Relaxed structures from a DFT study of cyclo[CCCH2CH2CCHCH2CH2] adsorbed on Ir(211)

They can include metastable forms and reference structures, such as a clean host or a free molecule. Learned potentials proposed many of the starting structures, and made any amorphous part.

A slab (C8H9Ir72), relaxed in rev-vdW-DF2 with the first 36 atoms held:
89
Lattice="10.5678 0 0 -2.1136 10.3543 0 0 0 25" pbc="T T F"
Ir 9.511 0.863 6
Ir 7.397 2.589 6
Ir 5.284 4.314 6
Ir 3.17 6.04 6
Ir 1.057 7.766 6
Ir -1.057 9.492 6
Ir 3.523 0 6.788
Ir 1.409 1.726 6.788
Ir -0.705 3.451 6.788
Ir 7.75 5.177 6.788
Ir 5.636 6.903 6.788
Ir 3.523 8.629 6.788
Ir 5.988 0.863 7.575
Ir 3.875 2.589 7.575
Ir 1.761 4.314 7.575
Ir -0.352 6.04 7.575
Ir 8.102 7.766 7.575
Ir 5.988 9.492 7.575
Ir 0 0 8.363
Ir 8.454 1.726 8.363
Ir 6.341 3.451 8.363
Ir 4.227 5.177 8.363
Ir 2.114 6.903 8.363
Ir 0 8.629 8.363
Ir 2.466 0.863 9.151
Ir 0.352 2.589 9.151
Ir 8.806 4.314 9.151
Ir 6.693 6.04 9.151
Ir 4.579 7.766 9.151
Ir 2.466 9.492 9.151
Ir 7.045 0 9.938
Ir 4.932 1.726 9.938
Ir 2.818 3.451 9.938
Ir 0.705 5.177 9.938
Ir -1.409 6.903 9.938
Ir 7.045 8.629 9.938
Ir 9.495 0.843 10.721
Ir 7.38 2.571 10.719
Ir 5.276 4.291 10.717
Ir 3.158 6.023 10.72
Ir 1.044 7.748 10.719
Ir -1.068 9.471 10.715
Ir 1.393 1.709 11.45
Ir 9.836 3.439 11.479
Ir 7.743 5.155 11.474
Ir 5.625 6.87 11.465
Ir 3.512 8.613 11.457
Ir 1.389 10.328 11.463
Ir 8.113 7.759 12.242
Ir 5.984 0.876 12.266
Ir 3.885 2.609 12.263
Ir 1.773 4.328 12.281
Ir -0.341 6.039 12.277
Ir 6.002 9.492 12.259
Ir 8.453 1.711 13.148
Ir 6.35 3.456 13.146
Ir 4.237 5.171 13.13
Ir 2.127 6.916 13.104
Ir 0.002 8.629 13.145
Ir -2.107 10.334 13.139
Ir 0.347 2.506 13.735
Ir 2.462 0.842 13.779
Ir 6.682 6.037 13.781
Ir 4.58 7.766 13.786
Ir 2.473 9.478 13.784
Ir 8.771 4.253 13.883
Ir 4.859 1.662 14.51
Ir 7.002 8.557 14.5
Ir 4.878 10.289 14.503
Ir 2.744 3.332 14.603
Ir 0.714 5.167 14.617
Ir 9.091 6.901 14.583
C 9.591 4.385 15.768
H 2.906 6.018 16.006
H 9.863 2.288 16.148
C -0.835 5.759 16.103
C 1.796 4.164 16.209
C 1.96 5.587 16.352
C -0.574 3.242 16.686
H 1.411 7.51 17.032
C 0.903 3.371 17.168
H 1.318 2.36 17.294
C -0.296 6.24 17.438
C 1.231 6.471 17.354
H 9.308 3.2 17.553
H -0.789 7.181 17.724
H 0.946 3.855 18.158
H -0.551 5.499 18.214
H 1.691 6.37 18.355

A slab (C8H9Ir72), relaxed in rev-vdW-DF2 with the first 36 atoms held:
89
Lattice="10.5678 0 0 -2.1136 10.3543 0 0 0 25" pbc="T T F"
Ir 9.511 0.863 6
Ir 7.397 2.589 6
Ir 5.284 4.314 6
Ir 3.17 6.04 6
Ir 1.057 7.766 6
Ir -1.057 9.492 6
Ir 3.523 0 6.788
Ir 1.409 1.726 6.788
Ir -0.705 3.451 6.788
Ir 7.75 5.177 6.788
Ir 5.636 6.903 6.788
Ir 3.523 8.629 6.788
Ir 5.988 0.863 7.575
Ir 3.875 2.589 7.575
Ir 1.761 4.314 7.575
Ir -0.352 6.04 7.575
Ir 8.102 7.766 7.575
Ir 5.988 9.492 7.575
Ir 0 0 8.363
Ir 8.454 1.726 8.363
Ir 6.341 3.451 8.363
Ir 4.227 5.177 8.363
Ir 2.114 6.903 8.363
Ir 0 8.629 8.363
Ir 2.466 0.863 9.151
Ir 0.352 2.589 9.151
Ir 8.806 4.314 9.151
Ir 6.693 6.04 9.151
Ir 4.579 7.766 9.151
Ir 2.466 9.492 9.151
Ir 7.045 0 9.938
Ir 4.932 1.726 9.938
Ir 2.818 3.451 9.938
Ir 0.705 5.177 9.938
Ir -1.409 6.903 9.938
Ir 7.045 8.629 9.938
Ir 9.497 0.848 10.71
Ir 7.38 2.563 10.716
Ir 5.273 4.29 10.716
Ir 3.158 6.021 10.71
Ir 1.038 7.744 10.713
Ir -1.061 9.462 10.727
Ir 1.385 1.696 11.454
Ir 9.845 3.44 11.459
Ir 7.736 5.152 11.462
Ir 5.629 6.878 11.454
Ir 3.505 8.604 11.45
Ir 1.376 10.308 11.48
Ir 6.003 9.507 12.249
Ir 6.003 0.863 12.264
Ir 3.883 2.594 12.254
Ir 1.753 4.338 12.255
Ir -0.368 6.061 12.281
Ir 8.098 7.774 12.277
Ir 8.48 1.718 13.148
Ir 4.215 5.167 13.128
Ir 2.146 6.909 13.087
Ir -2.102 10.334 13.103
Ir 6.355 3.452 13.153
Ir 0.052 8.643 13.342
Ir 2.459 0.91 13.783
Ir 0.346 2.569 13.779
Ir 8.794 4.26 13.766
Ir 6.642 5.995 13.757
Ir 4.577 7.744 13.772
Ir 2.522 9.497 13.785
Ir 4.889 1.675 14.5
Ir 2.755 3.405 14.5
Ir 0.708 5.139 14.535
Ir 4.904 10.281 14.502
Ir 6.936 8.547 14.576
Ir 9.045 6.83 14.656
C 0.142 8.082 15.32
C 0.375 6.728 15.728
H 0.345 10.083 16.113
H -1.948 10.251 16.13
C 8.097 8.167 16.168
C -0.112 9.122 16.409
H 7.437 6.175 16.735
C 8.297 6.851 16.712
C -1.627 9.338 16.652
H 0.418 5.216 17.241
C 0.23 6.301 17.186
H 0.395 8.809 17.336
H -1.826 9.498 17.727
C -1.191 6.587 17.765
H 1.018 6.778 17.796
H 9.068 5.726 18.374
H -1.142 7.451 18.45

A slab (C8H9Ir72), relaxed in rev-vdW-DF2 with the first 36 atoms held:
89
Lattice="10.5678 0 0 -2.1136 10.3543 0 0 0 25" pbc="T T F"
Ir 9.511 0.863 6
Ir 7.397 2.589 6
Ir 5.284 4.314 6
Ir 3.17 6.04 6
Ir 1.057 7.766 6
Ir -1.057 9.492 6
Ir 3.523 0 6.788
Ir 1.409 1.726 6.788
Ir -0.705 3.451 6.788
Ir 7.75 5.177 6.788
Ir 5.636 6.903 6.788
Ir 3.523 8.629 6.788
Ir 5.988 0.863 7.575
Ir 3.875 2.589 7.575
Ir 1.761 4.314 7.575
Ir -0.352 6.04 7.575
Ir 8.102 7.766 7.575
Ir 5.988 9.492 7.575
Ir 0 0 8.363
Ir 8.454 1.726 8.363
Ir 6.341 3.451 8.363
Ir 4.227 5.177 8.363
Ir 2.114 6.903 8.363
Ir 0 8.629 8.363
Ir 2.466 0.863 9.151
Ir 0.352 2.589 9.151
Ir 8.806 4.314 9.151
Ir 6.693 6.04 9.151
Ir 4.579 7.766 9.151
Ir 2.466 9.492 9.151
Ir 7.045 0 9.938
Ir 4.932 1.726 9.938
Ir 2.818 3.451 9.938
Ir 0.705 5.177 9.938
Ir -1.409 6.903 9.938
Ir 7.045 8.629 9.938
Ir 9.489 0.846 10.717
Ir 7.374 2.566 10.717
Ir 5.271 4.298 10.711
Ir 3.144 6.029 10.73
Ir 1.039 7.745 10.712
Ir -1.073 9.474 10.71
Ir 1.386 1.712 11.453
Ir 9.841 3.433 11.46
Ir 7.74 5.157 11.456
Ir 5.612 6.872 11.458
Ir 3.486 8.59 11.48
Ir 1.389 10.334 11.451
Ir 5.984 0.877 12.266
Ir 3.883 2.606 12.254
Ir 1.772 4.306 12.272
Ir -0.334 6.032 12.276
Ir 8.128 7.76 12.259
Ir 5.995 9.496 12.256
Ir 6.325 3.475 13.148
Ir 4.205 5.181 13.111
Ir -0.004 8.666 13.092
Ir 8.446 10.338 13.127
Ir 8.45 1.741 13.15
Ir 2.11 6.961 13.286
Ir 0.325 2.521 13.746
Ir 2.447 0.863 13.776
Ir 8.75 4.296 13.763
Ir 6.682 6.031 13.781
Ir 4.627 7.77 13.786
Ir 2.461 9.549 13.789
Ir 4.864 1.69 14.506
Ir 7.022 8.558 14.504
Ir 4.891 10.303 14.501
Ir 2.76 3.35 14.598
Ir 0.643 5.034 14.626
Ir 9.144 6.895 14.552
C 1.581 6.89 15.275
C 0.221 6.852 15.748
H 3.671 7.063 15.783
C 2.012 4.332 16.205
C 2.72 6.802 16.288
H 0.212 3.162 16.567
C 0.639 4.17 16.612
H 3.925 5.08 16.842
C 2.869 5.384 16.901
H 2.585 7.568 17.07
C -0.032 6.614 17.239
H -0.991 7.072 17.525
H 9.433 4.777 17.589
C -0.082 5.098 17.586
H 0.741 7.132 17.83
H 2.602 5.399 17.973
H 0.295 4.939 18.614
